Relaxed surfaces of BiVWO7 (P-1)

Miller indices refer to the conventional cell with roughly a = 5.2 Å, b = 5.0 Å, c = 19.4 Å, alpha = 88.0°, beta = 92.8°, gamma = 90.2°. A slab's termination, or an adsorbate's site, needn't be the most stable one. Unless it was free, the lattice is the bulk crystal's, which may come from another functional.

A (001) slab (4 Bi, 28 O, 4 V and 4 W atoms), relaxed in r2SCAN+rVV10:
40
Lattice="5.0193 0 0 0.0172 5.2082 0 0 0 32.8961" pbc="T T F"
O 2.818 1.942 7.361
O 4.144 4.434 7.395
O 1.265 0.207 8.836
W 2.295 1.764 8.948
O 0.773 2.836 8.984
W 4.688 4.41 8.984
O 3.801 0.732 9.683
O 3.286 3.289 9.811
O 0.376 4.277 11.239
O 1.777 1.474 11.274
Bi 3.777 2.708 12.114
V 1.25 0.145 12.187
O 2.664 4.484 12.855
O 0.105 0.819 13.271
O 2.567 1.896 14.045
O 0.023 3.395 14.046
Bi 3.814 0.021 14.978
V 1.259 2.579 14.963
O 0.563 1.305 15.908
O 1.942 3.826 15.88
O 3.094 1.382 17.016
O 4.473 3.903 16.988
V 3.777 2.629 17.933
Bi 1.222 5.187 17.918
O 5.014 1.813 18.85
O 2.47 3.312 18.851
O 4.931 4.389 19.625
O 2.372 0.724 20.041
V 3.786 5.063 20.709
Bi 1.259 2.5 20.782
O 3.259 3.734 21.622
O 4.661 0.931 21.657
O 1.751 1.92 23.085
O 1.235 4.476 23.213
W 0.348 0.798 23.912
O 4.264 2.372 23.912
W 2.741 3.444 23.949
O 3.771 5.001 24.06
O 0.893 0.775 25.501
O 2.218 3.266 25.535

A (001) slab (8 Bi, 56 O, 8 V and 8 W atoms), relaxed in r2SCAN+rVV10 with the first 44 atoms held:
80
Lattice="5.0193 0 0 0.0172 5.2082 0 0 0 52.2774" pbc="T T F"
O 0.563 1.305 15.908
O 1.942 3.826 15.881
O 3.094 1.382 17.015
O 4.473 3.903 16.988
V 3.776 2.629 17.933
Bi 1.222 5.186 17.917
O 5.012 1.813 18.851
O 2.469 3.31 18.852
O 4.927 4.39 19.624
O 2.37 0.72 20.047
V 3.786 5.059 20.712
Bi 1.258 2.497 20.786
O 3.264 3.725 21.623
O 4.663 0.927 21.659
O 1.751 1.916 23.083
O 1.241 4.474 23.204
W 0.354 0.791 23.911
O 4.261 2.359 23.914
W 2.748 3.441 23.942
O 3.782 4.99 24.044
O 0.91 0.762 25.499
O 2.205 3.28 25.526
O 3.432 1.009 26.751
O 4.727 3.527 26.779
O 1.873 4.507 28.234
W 2.889 0.848 28.335
O 1.376 1.931 28.363
W 0.264 3.498 28.366
O 4.413 5.023 29.074
O 3.886 2.373 29.194
O 0.974 3.362 30.619
O 2.373 0.564 30.655
Bi 4.379 1.792 31.492
V 1.868 4.438 31.566
O 3.267 3.569 32.23
O 0.727 5.107 32.654
O 3.168 0.979 33.426
O 0.625 2.476 33.427
V 1.861 1.66 34.345
Bi 4.433 4.311 34.36
O 1.164 0.386 35.289
O 2.543 2.907 35.263
O 3.695 0.463 36.396
O 0.055 2.984 36.369
O 2.819 1.943 7.359
O 4.141 4.439 7.394
O 1.265 0.21 8.835
W 2.294 1.766 8.945
O 0.774 2.84 8.981
W 4.686 4.414 8.983
O 3.801 0.736 9.682
O 3.286 3.292 9.808
O 0.376 4.279 11.237
O 1.776 1.478 11.273
Bi 3.778 2.711 12.111
V 1.251 0.148 12.185
O 2.666 4.487 12.852
O 0.107 0.819 13.27
O 2.567 1.897 14.044
O 0.024 3.395 14.045
Bi 3.814 0.022 14.978
V 1.26 2.579 14.963
V 4.377 1.71 37.314
Bi 1.823 4.267 37.299
O 0.594 0.894 38.232
O 3.07 2.392 38.233
O 0.511 3.47 39.007
O 2.988 5.011 39.425
V 4.386 4.141 40.092
Bi 1.859 1.578 40.166
O 0.242 0.01 41.04
O 3.861 2.811 41.005
O 2.351 0.997 42.469
O 1.836 3.553 42.595
O 4.863 1.449 43.297
W 3.343 2.523 43.332
W 0.968 5.083 43.295
O 4.373 4.079 43.443
O 2.818 2.346 44.919
O 1.513 5.058 44.884
